Relaxed surfaces of SrCu3Si2 (C2/m)

Miller indices refer to the conventional cell with roughly a = 15.3 Å, b = 4.0 Å, c = 7.2 Å, beta = 113.5°. A slab's termination, or an adsorbate's site, needn't be the most stable one. Unless it was free, the lattice is the bulk crystal's, which may come from another functional.

A (201) slab (18 Cu, 12 Si and 6 Sr atoms), relaxed in r2SCAN:
36
Lattice="3.9953 0 0 1.9976 12.3532 0 0 0 26.8982" pbc="T T F"
Sr 2 6.843 7.922
Cu 2.001 3.309 8.162
Si 3.998 4.47 8.369
Cu 3.998 2.107 8.814
Cu 2.001 12.019 8.902
Si 2.001 0.936 9.12
Si 2.002 9.715 9.401
Cu 3.998 10.971 10.008
Cu 3.998 8.478 10.09
Si 3.998 6.077 10.232
Sr 1.999 3.752 11.046
Cu 2.001 7.005 11.081
Cu 1.998 9.403 11.778
Sr 3.997 0.417 11.89
Si 3.996 10.383 12.51
Cu 3.994 5.564 12.657
Cu 3.995 8.013 12.756
Si 1.997 6.766 13.443
Si 3.996 3.295 13.455
Cu 1.998 2.048 14.142
Cu 1.999 4.497 14.241
Si 3.994 12.031 14.389
Sr 1.996 9.643 15.008
Cu 3.995 0.657 15.121
Cu 3.992 3.056 15.817
Sr 3.994 6.309 15.853
Si 1.995 3.983 16.667
Cu 1.995 1.582 16.808
Cu 3.992 11.443 16.89
Si 3.991 0.346 17.498
Si 3.992 9.125 17.778
Cu 1.995 10.394 17.996
Cu 1.995 7.954 18.084
Si 1.994 5.59 18.529
Cu 3.992 6.752 18.737
Sr 3.993 3.218 18.976

A (201) slab with O added as an adsorbate (36 Cu, 1 O, 24 Si and 12 Sr atoms), relaxed in r2SCAN with the first 38 atoms held:
73
Lattice="7.9906 0 0 1.9976 12.3532 0 0 0 26.8982" pbc="T T F"
Sr 2 6.843 6.672
Sr 5.995 6.843 6.672
Cu 2.001 3.309 6.912
Cu 5.996 3.309 6.912
Si 3.998 4.47 7.119
Si 7.994 4.47 7.119
Cu 3.998 2.107 7.564
Cu 7.994 2.107 7.564
Cu 2.001 12.019 7.652
Cu 5.996 12.019 7.652
Si 2.001 0.936 7.87
Si 5.996 0.936 7.87
Si 2.002 9.715 8.151
Si 5.997 9.715 8.151
Cu 3.998 8.478 8.84
Cu 7.993 8.478 8.84
Cu 3.998 10.971 8.758
Cu 7.994 10.971 8.758
Si 3.998 6.077 8.982
Si 7.994 6.077 8.982
Sr 1.999 3.752 9.796
Sr 5.994 3.752 9.796
Cu 2.001 7.005 9.831
Cu 5.996 7.005 9.831
Cu 1.998 9.403 10.528
Cu 5.993 9.403 10.528
Sr 3.997 0.417 10.64
Sr 7.992 0.417 10.64
Si 3.996 10.383 11.26
Si 7.992 10.383 11.26
Cu 3.994 5.564 11.407
Cu 7.989 5.564 11.407
Cu 3.995 8.013 11.506
Cu 7.99 8.013 11.506
Si 3.996 3.295 12.205
Si 7.992 3.295 12.205
Si 1.997 6.766 12.193
Si 5.992 6.766 12.193
Cu 5.99 2.044 12.898
Cu 1.999 2.057 12.914
Cu 2 4.513 12.973
Cu 5.997 4.494 12.981
Si 3.999 12.025 13.136
Si 7.989 12.024 13.14
Cu 7.993 0.643 13.842
Sr 1.997 9.643 13.763
Sr 5.99 9.638 13.768
Cu 3.996 0.635 13.865
Cu 4.006 3.014 14.579
Cu 7.972 3.009 14.583
Sr 4 6.285 14.602
Sr 7.985 6.283 14.605
Si 1.995 3.986 15.33
Si 5.989 3.961 15.411
Cu 1.999 1.584 15.545
Cu 5.984 1.568 15.555
Cu 7.979 11.445 15.65
Cu 3.99 11.452 15.654
Si 7.985 0.365 16.221
Si 3.987 0.352 16.252
Si 3.981 9.141 16.529
Si 7.992 9.143 16.526
Cu 1.992 10.413 16.743
Cu 5.986 7.972 16.756
Cu 5.984 10.403 16.764
Cu 1.991 7.994 17.013
Si 5.987 5.587 17.237
Si 1.99 5.594 17.322
Cu 4.011 6.775 17.438
Cu 7.963 6.778 17.438
Sr 3.95 3.22 17.804
Sr 8.025 3.221 17.806
O 1.993 4.378 18.473

A (201) slab with O added as an adsorbate (36 Cu, 1 O, 24 Si and 12 Sr atoms), relaxed in r2SCAN with the first 38 atoms held:
73
Lattice="7.9906 0 0 1.9976 12.3532 0 0 0 26.8982" pbc="T T F"
Sr 2 6.843 6.672
Sr 5.995 6.843 6.672
Cu 2.001 3.309 6.912
Cu 5.996 3.309 6.912
Si 3.998 4.47 7.119
Si 7.994 4.47 7.119
Cu 3.998 2.107 7.564
Cu 7.994 2.107 7.564
Cu 2.001 12.019 7.652
Cu 5.996 12.019 7.652
Si 2.001 0.936 7.87
Si 5.996 0.936 7.87
Si 2.002 9.715 8.151
Si 5.997 9.715 8.151
Cu 3.998 8.478 8.84
Cu 7.993 8.478 8.84
Cu 3.998 10.971 8.758
Cu 7.994 10.971 8.758
Si 3.998 6.077 8.982
Si 7.994 6.077 8.982
Sr 1.999 3.752 9.796
Sr 5.994 3.752 9.796
Cu 2.001 7.005 9.831
Cu 5.996 7.005 9.831
Cu 1.998 9.403 10.528
Cu 5.993 9.403 10.528
Sr 3.997 0.417 10.64
Sr 7.992 0.417 10.64
Si 3.996 10.383 11.26
Si 7.992 10.383 11.26
Cu 3.994 5.564 11.407
Cu 7.989 5.564 11.407
Cu 3.995 8.013 11.506
Cu 7.99 8.013 11.506
Si 3.996 3.295 12.205
Si 7.992 3.295 12.205
Si 1.997 6.766 12.193
Si 5.992 6.766 12.193
Cu 1.953 2.056 12.86
Cu 6.035 2.054 12.851
Cu 2.002 4.501 12.993
Cu 5.996 4.501 12.995
Si 3.987 12.048 13.185
Si 7.997 12.045 13.172
Cu 3.998 0.777 13.702
Sr 1.998 9.625 13.742
Sr 5.988 9.664 13.742
Cu 7.985 0.629 14.039
Cu 3.989 3.113 14.549
Cu 7.985 3.054 14.598
Sr 3.997 6.304 14.604
Sr 7.987 6.304 14.603
Cu 2.03 1.55 15.43
Cu 5.95 1.554 15.429
Si 1.987 3.97 15.428
Si 5.995 3.974 15.433
Cu 3.952 11.423 15.691
Cu 8.023 11.427 15.666
Si 3.988 0.301 16.077
Si 7.986 0.28 16.444
Si 3.992 9.106 16.529
Si 7.984 9.109 16.501
Cu 1.99 10.311 16.743
Cu 5.992 10.384 16.717
Cu 1.984 7.91 16.806
Cu 5.996 7.951 16.838
Si 2.019 5.584 17.277
Si 5.963 5.589 17.285
Cu 7.982 6.725 17.49
Cu 3.994 6.763 17.485
Sr 3.992 3.155 17.699
O 7.974 1.029 17.859
Sr 7.987 3.307 17.871
